Relaxed structures: P42/mnm RuO2(110) on Immm V3B4(110)

3 cells of RuO2(110) on 2 of V3B4(110), with [1-1-1] along [1-11]; the film is strained by −1.0% and −4.6% in the plane and +1.2% along its normal. The learned potential PET-MAD placed the film on the substrate, for up to three pairs of terminations. DFT then relaxed up to 6 Å on each side of the interface, with the rest of the substrate held and the rest of the film rigid, and the same atoms of each slab alone.

The interface (40 B, 48 O, 24 Ru and 30 V atoms), relaxed in r2SCAN+rVV10:
142
Lattice="-2.1175 6.574 0 -8.4701 0 0 0 0 35.84" pbc="T T F"
B -8.681 0.826 6.59
B -4.446 0.826 6.59
B -6.564 5.748 6.592
B -2.329 5.748 6.592
V -6.635 0 6.724
V -2.4 0 6.724
B -5.527 1.824 7.471
B -1.292 1.824 7.471
B -7.646 4.751 7.472
B -3.411 4.751 7.472
V -7.65 2.446 7.651
V -3.415 2.446 7.651
V -9.768 4.129 7.652
V -5.533 4.129 7.652
B -6.519 0.871 8.673
B -2.284 0.871 8.673
B -8.637 5.703 8.674
B -4.402 5.703 8.674
V -6.538 6.572 8.718
V -2.303 6.572 8.718
B -7.566 1.796 9.723
B -3.331 1.796 9.723
V -5.445 2.473 9.711
V -1.21 2.473 9.711
V -7.562 4.101 9.711
V -3.327 4.101 9.711
B -9.683 4.778 9.723
B -5.448 4.778 9.723
V -6.477 0 10.794
V -2.242 0 10.794
B -8.596 0.861 10.785
B -4.361 0.861 10.785
B -6.478 5.713 10.786
B -2.243 5.713 10.786
B -5.395 1.803 11.836
B -1.153 1.8 11.836
V -7.509 2.467 11.834
V -3.27 2.466 11.829
V -9.624 4.106 11.838
V -5.396 4.104 11.841
B -7.51 4.769 11.847
B -3.277 4.765 11.838
B -6.433 0.875 12.889
B -2.181 0.851 12.889
B -8.543 5.713 12.906
B -4.312 5.701 12.91
V -6.433 6.571 12.898
V -2.185 6.565 12.912
B -3.222 1.779 13.923
B -7.463 1.781 13.976
V -5.347 2.477 13.972
V -1.092 2.457 13.966
V -7.458 4.114 13.992
V -3.229 4.07 13.964
B -9.585 4.769 13.956
B -5.362 4.776 13.968
B -4.253 0.823 14.961
B -2.178 5.698 15.026
V -8.521 6.571 14.953
V -4.267 6.571 14.958
B -8.479 0.816 15.096
B -6.372 5.72 15.101
B -5.293 1.79 16.027
V -3.133 2.393 16.015
V -9.511 4.044 16.016
B -1.071 1.753 16.084
V -7.446 2.473 16.112
V -5.342 4.175 16.09
B -3.243 4.762 16.07
B -7.455 4.849 16.305
O -8.504 5.749 16.82
O -2.615 4.111 17.205
O -4.598 1.668 17.262
O -7.06 1.964 17.95
O -4.918 4.224 18.006
Ru -9.039 1.829 18.229
Ru -6.842 3.958 18.237
O -2.788 6.479 18.325
O -8.79 3.739 18.517
Ru -4.692 6.173 18.53
Ru -5.771 0.589 18.592
O -6.571 5.875 18.634
O -2.424 1.51 18.738
Ru -3.673 2.889 18.688
Ru -9.999 5.149 18.695
O -4.824 1.794 19.815
O -2.664 4.053 19.844
O -8.954 6.201 19.858
O -8.82 1.681 20.386
O -6.723 3.83 20.381
O -4.596 6.032 20.452
Ru -7.797 2.773 21.648
Ru -1.43 0.597 21.679
Ru -4.634 1.685 21.747
O -2.724 1.955 21.675
O -9.07 4.141 21.694
Ru -5.691 4.948 21.679
O -6.95 6.333 21.693
O -6.535 1.417 21.796
O -4.414 3.603 21.773
Ru -2.51 3.884 21.767
O -2.287 5.806 21.783
Ru -8.856 6.071 21.782
O -8.857 1.677 22.978
O -6.74 3.868 22.978
O -4.622 6.06 22.978
O -4.626 1.683 23.658
O -2.509 3.874 23.658
O -8.861 6.065 23.658
Ru -5.686 0.586 24.897
O -2.289 1.407 24.924
Ru -8.861 1.68 24.945
O -6.963 1.957 24.92
Ru -3.568 2.777 24.897
O -8.642 3.598 24.924
Ru -6.743 3.872 24.945
O -4.845 4.148 24.92
Ru -9.921 4.969 24.897
O -6.524 5.79 24.924
Ru -4.626 6.063 24.945
O -2.728 6.34 24.92
O -4.628 1.684 26.132
O -2.51 3.875 26.132
O -8.863 6.066 26.132
O -8.854 1.674 26.893
O -6.737 3.865 26.893
O -4.619 6.057 26.893
Ru -4.623 1.675 28.011
Ru -2.506 3.866 28.011
Ru -8.858 6.058 28.011
O -2.732 1.954 28.147
O -9.085 4.146 28.147
O -6.967 6.337 28.147
Ru -1.448 0.58 28.204
O -6.516 1.396 28.172
Ru -7.801 2.772 28.204
O -4.398 3.588 28.172
Ru -5.683 4.963 28.204
O -2.281 5.779 28.172
O -8.87 1.685 29.339
O -6.752 3.876 29.339
O -4.635 6.068 29.339

The slab of Immm V3B4(110) alone (40 B and 30 V atoms), relaxed in r2SCAN+rVV10:
70
Lattice="-2.1175 6.574 0 -8.4701 0 0 0 0 23.04" pbc="T T F"
B -8.681 0.826 6.795
B -4.446 0.826 6.795
B -6.564 5.748 6.796
B -2.329 5.748 6.796
V -6.635 0 6.929
V -2.4 0 6.929
B -5.527 1.824 7.675
B -1.292 1.824 7.675
B -7.646 4.751 7.677
B -3.411 4.751 7.677
V -7.65 2.446 7.856
V -3.415 2.446 7.856
V -9.768 4.129 7.856
V -5.533 4.129 7.856
B -6.519 0.871 8.878
B -2.284 0.871 8.878
B -8.637 5.703 8.879
B -4.402 5.703 8.879
V -6.538 6.572 8.923
V -2.303 6.572 8.923
B -7.566 1.796 9.927
B -3.331 1.796 9.927
V -5.445 2.473 9.916
V -1.21 2.473 9.916
V -7.562 4.101 9.916
V -3.327 4.101 9.916
B -9.683 4.778 9.928
B -5.448 4.778 9.928
V -6.477 0 10.998
V -2.242 0 10.998
B -8.596 0.861 10.99
B -4.361 0.861 10.99
B -6.478 5.713 10.991
B -2.243 5.713 10.991
B -5.399 1.798 12.037
B -1.165 1.798 12.037
V -7.512 2.468 12.037
V -3.277 2.468 12.037
V -9.627 4.106 12.036
V -5.392 4.106 12.036
B -7.514 4.776 12.039
B -3.279 4.776 12.039
V -4.302 0.002 13.122
V -0.067 0.002 13.122
B -6.424 0.859 13.117
B -2.189 0.859 13.117
B -8.541 5.714 13.118
B -4.306 5.714 13.118
V -5.342 2.48 14.138
V -1.107 2.48 14.139
V -7.46 4.093 14.141
V -3.225 4.093 14.141
B -7.481 1.775 14.163
B -3.246 1.775 14.163
B -9.598 4.8 14.165
B -5.363 4.8 14.165
V -6.368 0 15.197
V -2.133 0 15.197
B -8.485 0.855 15.384
B -4.25 0.855 15.384
B -6.368 5.721 15.383
B -2.133 5.721 15.383
V -7.382 2.509 16.183
V -3.147 2.509 16.183
V -9.499 4.069 16.189
V -5.264 4.069 16.189
B -5.321 1.876 16.264
B -1.086 1.876 16.264
B -7.439 4.702 16.265
B -3.204 4.702 16.265

The strained slab of P42/mnm RuO2(110) alone (48 O and 24 Ru atoms), relaxed in r2SCAN+rVV10:
72
Lattice="-2.1175 6.574 0 -8.4701 0 0 0 0 25.6" pbc="T T F"
O -4.568 1.605 6.758
O -2.45 3.796 6.759
O -8.803 5.988 6.758
Ru -5.588 0.472 7.876
O -2.187 1.28 7.928
Ru -3.47 2.663 7.876
O -8.539 3.471 7.928
Ru -9.822 4.855 7.876
O -6.422 5.663 7.928
O -6.881 1.844 8.012
O -4.763 4.035 8.012
O -2.646 6.226 8.012
Ru -8.769 1.562 8.133
Ru -6.651 3.753 8.133
Ru -4.534 5.944 8.133
O -4.526 1.566 9.219
O -2.409 3.758 9.219
O -8.762 5.949 9.219
O -8.799 1.595 9.992
O -6.681 3.787 9.993
O -4.564 5.978 9.992
Ru -4.555 1.589 11.149
Ru -2.438 3.78 11.149
Ru -8.79 5.972 11.15
Ru -1.381 0.494 11.239
O -6.454 1.318 11.168
O -2.658 1.862 11.193
Ru -7.733 2.685 11.239
O -4.337 3.509 11.168
O -9.01 4.053 11.193
Ru -5.616 4.877 11.239
O -2.219 5.7 11.168
O -6.893 6.244 11.193
O -8.789 1.586 12.461
O -6.671 3.778 12.461
O -4.554 5.969 12.461
O -4.558 1.592 13.141
O -2.441 3.783 13.141
O -8.793 5.975 13.141
Ru -5.618 0.495 14.38
O -2.221 1.316 14.407
Ru -8.792 1.589 14.428
O -6.894 1.866 14.403
Ru -3.5 2.687 14.38
O -8.573 3.508 14.407
Ru -6.675 3.781 14.428
O -4.777 4.058 14.403
Ru -9.853 4.878 14.38
O -6.456 5.699 14.407
Ru -4.557 5.972 14.428
O -2.659 6.249 14.403
O -4.559 1.593 15.615
O -2.442 3.784 15.615
O -8.794 5.976 15.615
O -8.786 1.583 16.376
O -6.668 3.775 16.376
O -4.551 5.966 16.376
Ru -4.555 1.584 17.494
Ru -2.437 3.776 17.494
Ru -8.79 5.967 17.494
O -2.664 1.863 17.63
O -9.016 4.055 17.63
O -6.899 6.246 17.63
Ru -1.38 0.49 17.687
O -6.447 1.306 17.655
Ru -7.732 2.681 17.687
O -4.33 3.497 17.655
Ru -5.615 4.872 17.687
O -2.212 5.688 17.655
O -8.802 1.594 18.822
O -6.684 3.786 18.822
O -4.567 5.977 18.822

The interface (40 B, 48 O, 24 Ru and 30 V atoms), relaxed in r2SCAN+rVV10:
142
Lattice="-2.1175 6.574 0 -8.4701 0 0 0 0 35.84" pbc="T T F"
B -5.478 1.861 6.61
B -1.243 1.861 6.61
B -7.595 4.718 6.609
B -3.36 4.718 6.609
V -7.647 2.511 6.694
V -3.412 2.511 6.694
V -9.766 4.068 6.692
V -5.531 4.068 6.692
B -6.546 0.854 7.5
B -2.311 0.854 7.5
B -8.665 5.721 7.503
B -4.43 5.721 7.503
V -4.445 0 7.693
V -0.21 0 7.693
B -7.554 1.77 8.703
B -3.318 1.77 8.703
V -5.451 2.48 8.727
V -1.216 2.48 8.727
V -7.569 4.094 8.725
V -3.334 4.094 8.725
B -9.672 4.804 8.703
B -5.437 4.804 8.703
V -6.487 0 9.755
V -2.252 0 9.755
B -8.608 0.859 9.752
B -4.373 0.859 9.752
B -6.49 5.715 9.752
B -2.255 5.715 9.752
B -5.399 1.796 10.818
B -1.164 1.796 10.818
V -7.518 2.471 10.819
V -3.283 2.471 10.819
V -9.636 4.103 10.819
V -5.401 4.103 10.819
B -7.517 4.778 10.818
B -3.282 4.778 10.818
V -4.316 0.004 11.861
B -6.438 0.856 11.87
B -2.195 0.86 11.877
B -8.561 5.709 11.878
B -4.31 5.715 11.871
V -2.195 6.571 11.88
B -7.482 1.786 12.932
B -3.244 1.797 12.924
V -5.362 2.463 12.927
V -7.484 4.103 12.928
B -5.352 4.781 12.91
V -1.133 2.445 12.951
V -3.22 4.116 12.952
B -9.585 4.77 12.966
V -6.378 0.011 13.971
B -8.498 0.845 14.015
B -4.282 0.877 13.993
B -6.396 5.711 13.95
V -4.244 6.56 14.002
B -2.125 5.682 14.054
V -3.198 2.436 15.001
V -7.44 2.501 14.975
V -5.301 4.131 14.971
B -7.433 4.766 15.012
B -1.046 1.722 15.127
B -5.336 1.868 15.117
B -3.196 4.746 15.111
V -9.539 4.061 15.322
V -6.299 6.565 15.943
B -6.466 1.022 16.051
B -8.341 5.85 16.101
V -10.481 6.56 16.12
B -2.059 0.786 16.212
B -4.191 5.628 16.166
O -3.08 1.537 16.891
O -9.616 3.739 17.12
O -7.499 5.801 17.3
O -9.926 6.178 18.007
Ru -7.488 1.583 18.156
O -5.58 1.918 18.3
O -3.542 4.026 18.337
Ru -3.396 5.985 18.254
O -0.936 1.362 18.41
Ru -2.233 2.699 18.517
O -7.322 3.495 18.487
Ru -5.43 3.814 18.518
Ru -4.383 0.525 18.62
Ru -8.65 4.788 18.577
O -5.271 5.716 18.699
O -3.302 1.628 19.754
O -1.246 3.76 19.779
O -7.624 5.994 19.765
O -7.47 1.481 20.303
O -3.203 5.884 20.324
O -5.343 3.678 20.423
Ru -8.52 0.405 21.574
O -1.331 1.766 21.641
Ru -6.43 2.581 21.62
O -7.692 3.968 21.625
Ru -4.279 4.803 21.631
O -5.572 6.159 21.628
O -5.14 1.241 21.692
Ru -3.237 1.51 21.688
O -3.026 3.428 21.711
Ru -9.597 3.692 21.704
O -9.384 5.614 21.7
Ru -7.477 5.896 21.685
O -7.474 1.503 22.913
O -5.356 3.695 22.913
O -3.239 5.886 22.913
O -3.243 1.509 23.592
O -9.596 3.7 23.592
O -7.478 5.891 23.592
Ru -4.302 0.412 24.831
Ru -2.185 2.603 24.831
Ru -8.538 4.795 24.831
O -0.906 1.233 24.858
Ru -7.477 1.506 24.879
O -5.579 1.783 24.854
O -7.258 3.424 24.858
Ru -5.36 3.697 24.879
O -3.462 3.974 24.854
O -5.141 5.616 24.858
Ru -3.242 5.889 24.879
O -9.814 6.166 24.854
O -3.244 1.51 26.067
O -9.597 3.701 26.067
O -7.479 5.892 26.067
O -7.471 1.5 26.828
O -5.353 3.692 26.828
O -3.236 5.883 26.828
Ru -3.24 1.501 27.945
Ru -9.592 3.692 27.945
Ru -7.475 5.884 27.945
Ru -8.535 0.406 28.139
O -5.132 1.222 28.107
O -1.348 1.78 28.081
Ru -6.417 2.598 28.139
O -3.015 3.414 28.107
O -7.701 3.972 28.081
Ru -4.3 4.789 28.139
O -9.367 5.605 28.107
O -5.584 6.163 28.081
O -7.486 1.511 29.273
O -5.369 3.702 29.273
O -3.252 5.894 29.273
